Relaxed structures from a DFT study of Sn(NMe2)4 adsorbed on bare NiSi(010), in the setting Pnma, whose b is the shortest axis

They can include metastable forms and reference structures, such as a clean host or a free molecule. Learned potentials proposed many of the starting structures, and made any amorphous part.

A slab (C8H24N4Ni80Si80Sn), relaxed in rev-vdW-DF2 with the first 64 atoms held:
197
Lattice="15.1925 0 0 -1.3054 15.1363 0 0 0 31.279" pbc="T T F"
Si 0.968 0.356 5.045
Si 8.564 0.356 5.045
Si 4.069 0.995 5.045
Si 11.666 0.995 5.045
Ni 6.34 1.21 5.045
Ni 13.935 1.21 5.045
Ni 0.987 2.635 5.045
Ni 8.583 2.635 5.045
Si 4.44 4.14 5.045
Si 12.036 4.14 5.045
Si -0.054 4.779 5.045
Si 7.541 4.779 5.045
Ni 2.215 4.993 5.045
Ni 9.812 4.993 5.045
Ni 4.459 6.42 5.045
Ni 12.055 6.42 5.045
Si 0.315 7.924 5.045
Si 7.912 7.924 5.045
Si 3.417 8.563 5.045
Si 11.013 8.563 5.045
Ni 5.687 8.777 5.045
Ni 13.284 8.777 5.045
Ni 0.334 10.204 5.045
Ni 7.93 10.204 5.045
Si 3.787 11.708 5.045
Si 11.383 11.708 5.045
Si -0.707 12.347 5.045
Si 6.888 12.347 5.045
Ni 1.562 12.562 5.045
Ni 9.159 12.562 5.045
Ni 3.806 13.988 5.045
Ni 11.402 13.988 5.045
Ni 2.485 1.148 6.734
Ni 10.081 1.148 6.734
Ni 4.728 2.574 6.734
Ni 12.325 2.574 6.734
Si 6.998 2.789 6.734
Si 14.594 2.789 6.734
Si 2.504 3.429 6.734
Si 10.1 3.429 6.734
Ni 5.957 4.932 6.734
Ni 13.553 4.932 6.734
Ni 0.604 6.359 6.734
Ni 8.2 6.359 6.734
Si 2.874 6.574 6.734
Si 10.47 6.574 6.734
Si 5.975 7.212 6.734
Si 13.572 7.212 6.734
Ni 1.832 8.717 6.734
Ni 9.428 8.717 6.734
Ni 4.076 10.143 6.734
Ni 11.672 10.143 6.734
Si 6.346 10.357 6.734
Si 13.942 10.357 6.734
Si 1.851 10.996 6.734
Si 9.447 10.996 6.734
Ni 5.304 12.5 6.734
Ni 12.9 12.5 6.734
Ni -0.048 13.926 6.734
Ni 7.547 13.926 6.734
Si 2.221 14.141 6.734
Si 9.818 14.141 6.734
Si 5.323 14.781 6.734
Si 12.919 14.781 6.734
Si 8.46 0.488 8.278
Si 11.79 0.884 8.264
Si 11.93 4.277 8.261
Si 0.069 4.672 8.262
Si 0.197 8.046 8.264
Si 3.548 8.462 8.263
Si 3.681 11.828 8.27
Si 7.007 12.257 8.276
Ni 14.036 1.155 8.427
Ni 6.284 1.292 8.427
Ni 1.073 2.586 8.441
Ni 2.312 4.945 8.418
Ni 9.768 5.08 8.444
Ni 4.544 6.371 8.43
Ni 12.007 6.526 8.443
Ni 5.786 8.738 8.425
Ni 13.225 8.855 8.422
Ni 8.01 10.166 8.433
Ni 9.252 12.512 8.436
Ni 1.505 12.637 8.445
Ni 11.484 13.93 8.447
Ni 3.749 14.085 8.424
Si 1.067 0.303 8.496
Si 4.008 1.093 8.497
Ni 8.532 2.757 8.472
Si 4.538 4.091 8.492
Si 7.491 4.881 8.485
Si 8.009 7.888 8.476
Si 10.956 8.649 8.495
Ni 0.262 10.297 8.465
Si 11.48 11.643 8.504
Si -0.772 12.43 8.495
Ni 10.116 1.172 9.723
Ni 12.324 2.597 9.673
Ni 13.586 4.942 9.722
Ni 0.592 6.375 9.691
Ni 1.859 8.697 9.709
Ni 4.068 10.159 9.72
Ni 5.318 12.497 9.733
Ni 7.527 13.956 9.728
Si 14.554 2.856 9.98
Si 2.837 6.623 9.978
Si 6.305 10.433 9.989
Si 1.933 10.955 9.977
Si 9.762 14.22 9.983
Si 5.377 14.754 9.99
Si 10.212 3.463 10.073
Si 13.63 7.228 10.051
Si 5.871 7.236 10.247
Si 2.256 14.079 10.248
Ni 2.553 1.152 10.333
Ni 4.702 2.655 10.333
Si 6.99 2.667 10.256
Si 2.419 3.466 10.255
Ni 6.029 4.933 10.319
Ni 8.18 6.444 10.288
Si 10.517 6.419 10.307
Ni 9.495 8.686 10.315
Si 13.927 10.116 10.338
Ni 11.626 10.191 10.344
Si 9.338 11 10.26
Ni 12.964 12.466 10.332
Ni -0.061 13.991 10.329
Si 12.841 14.789 10.254
Ni 13.629 1.534 11.607
Ni 8.899 2.354 11.582
Si 12.314 3.771 11.639
Si 7.984 4.498 11.589
Ni 1.913 5.327 11.625
Si 0.593 7.583 11.633
Ni 5.386 9.104 11.616
Ni 0.708 9.925 11.598
Si -0.327 12.041 11.645
Ni 8.858 12.881 11.61
Ni 4.141 13.73 11.627
Si 8.775 0.019 11.714
Si 0.67 0.703 11.731
Ni 6.646 0.992 11.729
Si 11.309 1.172 11.707
Ni 0.755 2.943 11.695
Si 4.146 4.487 11.748
Si -0.4 4.99 11.705
Ni 12.457 6.099 11.687
Ni 4.221 6.725 11.704
Si 7.598 8.299 11.673
Si 3.074 8.764 11.701
Ni 7.677 10.534 11.726
Si 4.007 11.384 11.697
Si 11.069 12.052 11.706
Ni 1.881 12.368 11.681
Si 6.526 12.569 11.717
Ni 11.172 14.286 11.689
Si 4.418 0.74 11.756
Si 11.332 8.257 11.788
Ni 13.644 8.478 11.945
Ni 10.205 4.791 11.969
H 8.671 7.03 13.641
H 12.012 10.369 13.752
N 10.019 5.407 13.882
H 7.888 5.451 13.942
N 13.388 8.768 13.933
H 13.707 10.869 13.999
C 8.767 6.087 14.206
H 10.011 9.657 14.168
H 13.031 4.305 14.305
Sn 11.68 7.112 14.267
C 12.941 10.113 14.284
H 0.25 9.149 14.356
H 11.024 3.641 14.518
H -0.256 7.444 14.533
H 9.251 3.567 14.621
C -0.574 8.486 14.685
C 10.129 4.227 14.758
H 14.521 4.936 15.04
C 13.441 4.74 15.226
H 8.668 9.061 15.172
C 9.747 9.338 15.188
H 8.685 6.318 15.281
H 12.757 10.209 15.371
N 12.711 5.921 15.628
N 10.589 8.252 15.639
H 10.18 4.526 15.821
H -0.728 8.66 15.765
H 9.842 10.221 15.852
H 13.384 3.966 16.019
C 13.267 6.497 16.84
H 14.37 6.599 16.797
H 9.048 7.533 16.93
C 10.145 7.711 16.908
H 12.84 7.487 17.048
H 10.646 6.76 17.135
H 13.038 5.841 17.705
H 10.364 8.417 17.735

A slab (C8H24N4Ni80Si80Sn), relaxed in vdW-DF2 with the first 64 atoms held:
197
Lattice="15.6532 0 0 -1.345 15.5953 0 0 0 32.2276" pbc="T T F"
Si 0.997 0.367 5.198
Si 8.824 0.367 5.198
Si 4.193 1.025 5.198
Si 12.02 1.025 5.198
Ni 6.532 1.247 5.198
Ni 14.358 1.247 5.198
Ni 1.017 2.715 5.198
Ni 8.843 2.715 5.198
Si 4.574 4.266 5.198
Si 12.401 4.266 5.198
Si -0.056 4.923 5.198
Si 7.77 4.923 5.198
Ni 2.282 5.145 5.198
Ni 10.109 5.145 5.198
Ni 4.594 6.615 5.198
Ni 12.42 6.615 5.198
Si 0.324 8.164 5.198
Si 8.151 8.164 5.198
Si 3.52 8.823 5.198
Si 11.347 8.823 5.198
Ni 5.859 9.043 5.198
Ni 13.686 9.043 5.198
Ni 0.344 10.514 5.198
Ni 8.17 10.514 5.198
Si 3.902 12.063 5.198
Si 11.729 12.063 5.198
Si -0.729 12.722 5.198
Si 7.097 12.722 5.198
Ni 1.609 12.943 5.198
Ni 9.436 12.943 5.198
Ni 3.921 14.412 5.198
Ni 11.748 14.412 5.198
Ni 2.56 1.183 6.938
Ni 10.387 1.183 6.938
Ni 4.872 2.652 6.938
Ni 12.699 2.652 6.938
Si 7.211 2.873 6.938
Si 15.037 2.873 6.938
Si 2.58 3.533 6.938
Si 10.406 3.533 6.938
Ni 6.138 5.082 6.938
Ni 13.964 5.082 6.938
Ni 0.623 6.552 6.938
Ni 8.449 6.552 6.938
Si 2.961 6.773 6.938
Si 10.788 6.773 6.938
Si 6.157 7.431 6.938
Si 13.984 7.431 6.938
Ni 1.888 8.981 6.938
Ni 9.714 8.981 6.938
Ni 4.2 10.45 6.938
Ni 12.026 10.45 6.938
Si 6.538 10.672 6.938
Si 14.365 10.672 6.938
Si 1.908 11.33 6.938
Si 9.734 11.33 6.938
Ni 5.465 12.88 6.938
Ni 13.291 12.88 6.938
Ni -0.05 14.349 6.938
Ni 7.776 14.349 6.938
Si 2.288 14.57 6.938
Si 10.115 14.57 6.938
Si 5.484 15.229 6.938
Si 13.311 15.229 6.938
Si 8.827 0.428 8.633
Si 4.224 1.04 8.646
Si 12.056 1.029 8.641
Ni 6.542 1.229 8.645
Si 4.583 4.298 8.644
Si 12.404 4.333 8.622
Si -0.017 4.928 8.63
Si 7.823 4.953 8.638
Ni 4.579 6.624 8.648
Si 0.308 8.217 8.622
Si 3.587 8.828 8.611
Si 11.384 8.842 8.648
Si 3.903 12.112 8.632
Si 7.143 12.728 8.635
Si 1.012 0.4 8.652
Ni 14.382 1.211 8.663
Ni 0.992 2.731 8.662
Ni 8.818 2.757 8.684
Ni 2.305 5.115 8.658
Ni 10.137 5.136 8.665
Ni 12.389 6.651 8.69
Si 8.18 8.196 8.655
Ni 5.895 9.016 8.665
Ni 13.696 9.024 8.665
Ni 0.3 10.534 8.694
Ni 8.15 10.526 8.659
Si 11.757 12.093 8.66
Si -0.702 12.73 8.656
Ni 1.619 12.925 8.651
Ni 9.463 12.909 8.668
Ni 3.89 14.436 8.659
Ni 11.722 14.422 8.671
Ni 12.691 2.714 10.303
Ni 0.608 6.601 10.311
Ni 1.966 8.982 10.295
Ni 5.511 12.874 10.342
Ni 7.748 14.409 10.336
Ni 2.62 1.167 10.393
Ni 10.442 1.202 10.368
Ni 4.844 2.711 10.393
Si 7.138 2.839 10.382
Si 14.99 2.898 10.373
Si 2.598 3.486 10.396
Ni 6.199 5.068 10.363
Ni 14.03 5.104 10.371
Ni 8.433 6.611 10.428
Si 2.917 6.787 10.358
Si 6.15 7.382 10.398
Ni 9.784 8.948 10.401
Ni 4.18 10.509 10.355
Ni 12.001 10.503 10.436
Si 6.483 10.707 10.37
Si 1.952 11.304 10.355
Si 9.723 11.275 10.402
Ni 13.364 12.833 10.434
Ni -0.066 14.397 10.397
Si 2.245 14.584 10.394
Si 10.048 14.616 10.371
Si 5.495 15.184 10.371
Si 13.334 15.167 10.399
Si 10.433 3.555 10.462
Si 10.739 6.662 10.497
Si 13.985 7.44 10.469
Si 14.293 10.544 10.502
Ni 6.562 1.211 11.935
Ni 14.374 1.261 11.897
Ni 8.833 2.679 11.883
Ni 1.003 2.751 11.906
Si 7.92 4.777 11.931
Ni 2.309 5.162 11.904
Ni 4.56 6.654 11.916
Ni 5.85 9.069 11.893
Ni 0.421 10.518 11.89
Ni 8.126 10.598 11.925
Ni 1.687 12.933 11.923
Ni 9.419 12.975 11.892
Ni 3.928 14.434 11.919
Ni 11.715 14.491 11.899
Si 12.394 4.287 11.998
Si 0.044 4.861 12.046
Si 0.397 8.22 11.969
Si 8.033 8.326 12.001
Si 11.514 8.708 11.97
Si 11.599 12.222 12.02
Si -0.57 12.62 12.041
Si 8.744 0.394 12.065
Si 0.911 0.463 12.075
Si 4.287 0.946 12.084
Si 12.09 1.004 12.066
Si 4.496 4.363 12.074
Ni 12.442 6.589 12.068
Si 3.574 8.759 12.062
Si 3.865 12.132 12.077
Si 7.134 12.701 12.083
Ni 10.2 5.069 12.294
Ni 13.85 8.914 12.298
N 10.106 5.475 14.344
H 8.742 7.11 14.381
N 13.674 9.019 14.395
H 12.338 10.679 14.391
H 7.981 5.523 14.603
H 10.361 9.802 14.712
H 14.028 11.103 14.705
H 11.187 3.69 14.794
H 13.308 4.322 14.787
C 8.873 6.127 14.84
Sn 11.998 7.157 14.757
H 9.432 3.533 14.948
H -0.419 7.643 14.871
H 0.091 9.342 14.863
C 13.248 10.35 14.894
C 10.284 4.21 15.111
C -0.73 8.66 15.122
H 14.814 4.933 15.489
C 13.75 4.725 15.699
H 9.006 9.193 15.671
C 10.076 9.464 15.709
H 8.895 6.252 15.927
H 13.054 10.324 15.974
H 10.357 4.413 16.187
N 13.017 5.907 16.167
N 10.922 8.355 16.159
H 14.77 8.727 16.204
H 10.169 10.322 16.392
H 13.715 3.936 16.464
H 14.742 6.62 17.236
C 13.658 6.479 17.362
C 10.457 7.812 17.443
H 9.369 7.641 17.456
H 13.217 7.441 17.622
H 10.95 6.869 17.674
H 13.517 5.798 18.213
H 10.677 8.523 18.254

A slab (C8H24N4Ni80Si80Sn), relaxed in rev-vdW-DF2 with the first 64 atoms held:
197
Lattice="15.1925 0 0 -1.3054 15.1363 0 0 0 31.279" pbc="T T F"
Si 0.968 0.356 5.045
Si 8.564 0.356 5.045
Si 4.069 0.995 5.045
Si 11.666 0.995 5.045
Ni 6.34 1.21 5.045
Ni 13.935 1.21 5.045
Ni 0.987 2.635 5.045
Ni 8.583 2.635 5.045
Si 4.44 4.14 5.045
Si 12.036 4.14 5.045
Si -0.054 4.779 5.045
Si 7.541 4.779 5.045
Ni 2.215 4.993 5.045
Ni 9.812 4.993 5.045
Ni 4.459 6.42 5.045
Ni 12.055 6.42 5.045
Si 0.315 7.924 5.045
Si 7.912 7.924 5.045
Si 3.417 8.563 5.045
Si 11.013 8.563 5.045
Ni 5.687 8.777 5.045
Ni 13.284 8.777 5.045
Ni 0.334 10.204 5.045
Ni 7.93 10.204 5.045
Si 3.787 11.708 5.045
Si 11.383 11.708 5.045
Si -0.707 12.347 5.045
Si 6.888 12.347 5.045
Ni 1.562 12.562 5.045
Ni 9.159 12.562 5.045
Ni 3.806 13.988 5.045
Ni 11.402 13.988 5.045
Ni 2.485 1.148 6.734
Ni 10.081 1.148 6.734
Ni 4.728 2.574 6.734
Ni 12.325 2.574 6.734
Si 6.998 2.789 6.734
Si 14.594 2.789 6.734
Si 2.504 3.429 6.734
Si 10.1 3.429 6.734
Ni 5.957 4.932 6.734
Ni 13.553 4.932 6.734
Ni 0.604 6.359 6.734
Ni 8.2 6.359 6.734
Si 2.874 6.574 6.734
Si 10.47 6.574 6.734
Si 5.975 7.212 6.734
Si 13.572 7.212 6.734
Ni 1.832 8.717 6.734
Ni 9.428 8.717 6.734
Ni 4.076 10.143 6.734
Ni 11.672 10.143 6.734
Si 6.346 10.357 6.734
Si 13.942 10.357 6.734
Si 1.851 10.996 6.734
Si 9.447 10.996 6.734
Ni 5.304 12.5 6.734
Ni 12.9 12.5 6.734
Ni -0.048 13.926 6.734
Ni 7.547 13.926 6.734
Si 2.221 14.141 6.734
Si 9.818 14.141 6.734
Si 5.323 14.781 6.734
Si 12.919 14.781 6.734
Si 0.844 0.495 8.247
Si 4.208 0.89 8.257
Si 4.324 4.281 8.26
Si 7.692 4.674 8.252
Si 7.786 8.053 8.264
Si 11.149 8.447 8.253
Si 11.26 11.838 8.253
Si -0.564 12.24 8.257
Ni 6.449 1.158 8.43
Ni 13.876 1.306 8.438
Ni 8.68 2.579 8.447
Ni 0.928 2.744 8.421
Ni 9.921 4.949 8.422
Ni 2.156 5.086 8.44
Ni 12.147 6.363 8.427
Ni 13.396 8.72 8.437
Ni 5.614 8.869 8.449
Ni 11.348 14.096 8.41
Si 8.671 0.289 8.514
Si 11.608 1.1 8.491
Si 12.145 4.084 8.498
Si -0.117 4.879 8.496
Ni 4.398 6.545 8.459
Si 0.433 7.873 8.493
Si 3.338 8.672 8.525
Ni 0.433 10.151 8.46
Ni 7.852 10.307 8.452
Si 3.907 11.637 8.526
Si 6.8 12.448 8.534
Ni 1.679 12.495 8.461
Ni 9.088 12.648 8.457
Ni 3.902 13.927 8.456
Ni 2.499 1.152 9.686
Ni 4.718 2.603 9.69
Ni 6.003 4.94 9.661
Ni 8.189 6.388 9.712
Ni 9.458 8.678 9.696
Ni 11.66 10.153 9.677
Ni 12.917 12.506 9.681
Ni -0.078 13.965 9.67
Si 9.524 10.927 9.945
Si 2.16 14.229 9.946
Si 6.954 2.872 9.965
Si 2.57 3.396 9.97
Si 10.439 6.621 9.987
Si 6.044 7.227 10.025
Si 13.881 10.445 9.96
Si 12.982 14.76 9.972
Si 9.859 14.104 10.233
Ni 10.168 1.162 10.328
Ni 12.325 2.657 10.339
Si 14.639 2.707 10.261
Si 10.038 3.474 10.254
Ni 13.636 4.919 10.341
Ni 0.596 6.431 10.32
Si 2.92 6.488 10.266
Si 13.431 7.204 10.254
Si 6.352 10.295 10.276
Si 1.809 11.016 10.292
Si 5.259 14.78 10.251
Ni 1.935 8.688 10.424
Ni 4.029 10.193 10.389
Ni 5.359 12.47 10.447
Ni 7.543 13.985 10.385
Ni 6.045 1.521 11.573
Ni 1.355 2.356 11.618
Ni 9.513 5.321 11.628
Ni 4.875 6.072 11.569
Si -0.048 8.327 11.586
Ni 12.946 9.122 11.593
Ni 8.279 9.927 11.553
Ni 9.527 12.363 11.604
Ni 1.234 12.931 11.552
Ni 11.757 13.716 11.598
Si 1.205 0.016 11.68
Si 8.288 0.727 11.691
Ni 14.269 1.003 11.699
Si 3.71 1.215 11.677
Ni 8.357 2.954 11.674
Si 4.667 3.769 11.697
Si 0.328 4.509 11.74
Ni 2.549 4.777 11.692
Si 7.186 4.981 11.663
Ni 11.799 6.727 11.734
Si 8.095 7.611 11.673
Si 10.63 8.75 11.706
Ni 0.08 10.554 11.671
Si 11.635 11.366 11.665
Si -1.079 12.59 11.674
Ni 3.557 14.321 11.653
Si 12.043 0.743 11.751
Si 11.749 4.482 11.768
Ni 5.943 8.635 11.822
Si 3.457 12.075 11.84
Si 7.294 12.105 11.818
Si 3.714 8.1 12
H 2.183 9.941 13.34
H 5.877 13.939 13.545
N 3.261 7.809 13.704
H 1.172 8.205 13.703
N 3.517 11.555 13.67
N 6.942 12.102 13.652
Sn 5.431 10.189 13.802
H 1.607 6.51 14.036
H 8.389 10.589 14.097
C 2.338 10.741 14.067
H 1.439 11.383 14.073
H 4.086 13.584 14.05
H 5.236 7.172 14.187
C 1.915 7.564 14.198
C 6.609 13.436 14.19
H 7.52 14.062 14.22
H 8.973 12.259 14.308
C 8.099 11.595 14.439
H 3.973 5.952 14.486
C 4.2 7.036 14.529
C 3.508 12.78 14.521
H 2.474 13.143 14.623
H 2.477 10.301 15.066
H 6.216 13.351 15.216
H 1.865 7.768 15.283
H 7.343 8.776 15.399
H 7.818 11.558 15.503
H 3.921 12.574 15.519
H 4.122 7.364 15.582
N 5.668 9.993 15.869
C 6.679 9.016 16.246
H 6.237 8.061 16.597
H 3.92 10.907 16.637
C 4.68 10.166 16.913
H 7.316 9.404 17.066
H 4.153 9.221 17.169
H 5.161 10.524 17.846

A slab (C8H24N4Ni80Si80Sn), relaxed in vdW-DF2 with the first 64 atoms held:
197
Lattice="15.6532 0 0 -1.345 15.5953 0 0 0 32.2276" pbc="T T F"
Si 0.997 0.367 5.198
Si 8.824 0.367 5.198
Si 4.193 1.025 5.198
Si 12.02 1.025 5.198
Ni 6.532 1.247 5.198
Ni 14.358 1.247 5.198
Ni 1.017 2.715 5.198
Ni 8.843 2.715 5.198
Si 4.574 4.266 5.198
Si 12.401 4.266 5.198
Si -0.056 4.923 5.198
Si 7.77 4.923 5.198
Ni 2.282 5.145 5.198
Ni 10.109 5.145 5.198
Ni 4.594 6.615 5.198
Ni 12.42 6.615 5.198
Si 0.324 8.164 5.198
Si 8.151 8.164 5.198
Si 3.52 8.823 5.198
Si 11.347 8.823 5.198
Ni 5.859 9.043 5.198
Ni 13.686 9.043 5.198
Ni 0.344 10.514 5.198
Ni 8.17 10.514 5.198
Si 3.902 12.063 5.198
Si 11.729 12.063 5.198
Si -0.729 12.722 5.198
Si 7.097 12.722 5.198
Ni 1.609 12.943 5.198
Ni 9.436 12.943 5.198
Ni 3.921 14.412 5.198
Ni 11.748 14.412 5.198
Ni 2.56 1.183 6.938
Ni 10.387 1.183 6.938
Ni 4.872 2.652 6.938
Ni 12.699 2.652 6.938
Si 7.211 2.873 6.938
Si 15.037 2.873 6.938
Si 2.58 3.533 6.938
Si 10.406 3.533 6.938
Ni 6.138 5.082 6.938
Ni 13.964 5.082 6.938
Ni 0.623 6.552 6.938
Ni 8.449 6.552 6.938
Si 2.961 6.773 6.938
Si 10.788 6.773 6.938
Si 6.157 7.431 6.938
Si 13.984 7.431 6.938
Ni 1.888 8.981 6.938
Ni 9.714 8.981 6.938
Ni 4.2 10.45 6.938
Ni 12.026 10.45 6.938
Si 6.538 10.672 6.938
Si 14.365 10.672 6.938
Si 1.908 11.33 6.938
Si 9.734 11.33 6.938
Ni 5.465 12.88 6.938
Ni 13.291 12.88 6.938
Ni -0.05 14.349 6.938
Ni 7.776 14.349 6.938
Si 2.288 14.57 6.938
Si 10.115 14.57 6.938
Si 5.484 15.229 6.938
Si 13.311 15.229 6.938
Si 0.965 0.437 8.599
Si 4.243 1.008 8.604
Si 12.044 1.058 8.649
Ni 14.355 1.254 8.647
Ni 8.848 2.696 8.647
Si 4.55 4.35 8.591
Si 7.854 4.893 8.583
Ni 2.278 5.149 8.642
Ni 10.153 5.114 8.65
Ni 12.419 6.615 8.644
Si 8.127 8.237 8.607
Si 11.411 8.805 8.605
Si 11.7 12.116 8.608
Si -0.655 12.721 8.61
Ni 11.709 14.449 8.637
Si 8.851 0.356 8.693
Ni 6.571 1.194 8.66
Ni 0.973 2.756 8.656
Si 12.431 4.292 8.655
Si -0.039 4.952 8.659
Ni 4.55 6.676 8.702
Si 0.377 8.201 8.654
Ni 5.838 9.041 8.665
Ni 13.728 9.006 8.666
Ni 0.333 10.52 8.659
Ni 8.103 10.551 8.705
Si 3.964 12.084 8.687
Ni 1.661 12.877 8.726
Ni 9.418 12.93 8.679
Ni 3.911 14.407 8.674
Si 3.503 8.882 8.77
Si 7.073 12.76 8.753
Ni 4.859 2.703 10.214
Ni 6.234 5.055 10.213
Ni 13.321 12.894 10.231
Ni 2.581 1.196 10.279
Si 7.165 2.917 10.309
Si 2.611 3.486 10.319
Ni 8.446 6.604 10.254
Ni 9.782 8.933 10.296
Ni 12.013 10.478 10.297
Si 14.288 10.726 10.323
Si 9.809 11.246 10.303
Ni -0.117 14.436 10.286
Si 2.196 14.665 10.3
Si 13.315 15.209 10.337
Ni 10.452 1.188 10.412
Ni 12.676 2.725 10.421
Si 14.991 2.883 10.419
Si 10.421 3.507 10.407
Ni 14.028 5.06 10.427
Ni 0.608 6.62 10.403
Si 2.932 6.722 10.429
Si 10.751 6.774 10.351
Si 6.218 7.426 10.373
Si 13.955 7.363 10.404
Si 10.078 14.618 10.384
Si 5.504 15.156 10.421
Ni 4.158 10.549 10.47
Si 6.449 10.605 10.46
Si 1.94 11.229 10.49
Ni 7.749 14.399 10.564
Ni 5.563 12.818 10.743
Ni 2.083 8.9 10.795
Ni 1.486 13.054 11.748
Ni 6.509 1.319 11.84
Ni 4.758 6.381 11.787
Ni 8.257 10.456 11.787
Ni 9.658 12.891 11.816
Ni 14.417 1.218 11.921
Ni 1.062 2.708 11.9
Ni 8.78 2.847 11.896
Ni 2.376 5.051 11.919
Ni 10.077 5.185 11.91
Ni 12.367 6.666 11.939
Si 0.125 8.343 11.941
Ni 13.624 9.092 11.875
Ni 0.243 10.62 11.887
Ni 11.786 14.417 11.882
Ni 3.816 14.623 11.861
Si 0.945 0.41 12.046
Si 8.73 0.59 12.05
Si 7.754 4.952 12.033
Si 8.153 8.148 12.044
Si -0.788 12.71 12.036
Si 12.148 0.945 12.099
Si 4.189 1.14 12.076
Si 4.521 4.11 12.103
Si 12.278 4.382 12.093
Si 0.095 4.827 12.07
Si 11.348 8.756 12.075
Ni 5.902 8.943 12.14
Si 11.832 12.09 12.084
Si 3.653 12.355 12.159
Si 7.436 12.61 12.23
Si 3.65 8.23 12.523
H 2.438 10.218 13.929
N 3.699 11.931 14.056
N 7.198 12.634 14.103
H 6.114 14.473 14.127
N 3.21 7.877 14.209
H 1.174 8.491 14.313
Sn 5.673 10.523 14.255
H 4.301 13.962 14.426
H 8.655 11.098 14.497
H 1.623 11.67 14.514
H 5.164 7.119 14.608
C 2.551 11.093 14.552
C 6.848 13.946 14.728
H 9.243 12.744 14.777
H 2.625 13.612 14.827
H 7.741 14.578 14.798
H 1.475 6.85 14.901
C 1.886 7.867 14.851
C 8.375 12.083 14.872
C 3.643 13.213 14.85
C 4.175 7.136 15.062
H 3.849 6.096 15.2
H 2.737 10.778 15.583
H 6.454 13.795 15.738
H 1.964 8.249 15.878
H 7.076 8.491 15.86
H 8.103 12.002 15.928
H 3.922 13.027 15.888
H 4.244 7.618 16.044
N 5.803 10.124 16.34
C 6.825 9.13 16.712
H 7.758 9.595 17.07
H 4.689 11.715 17.181
H 6.451 8.48 17.516
C 5.491 11.028 17.451
H 6.359 11.625 17.779
H 5.149 10.451 18.322
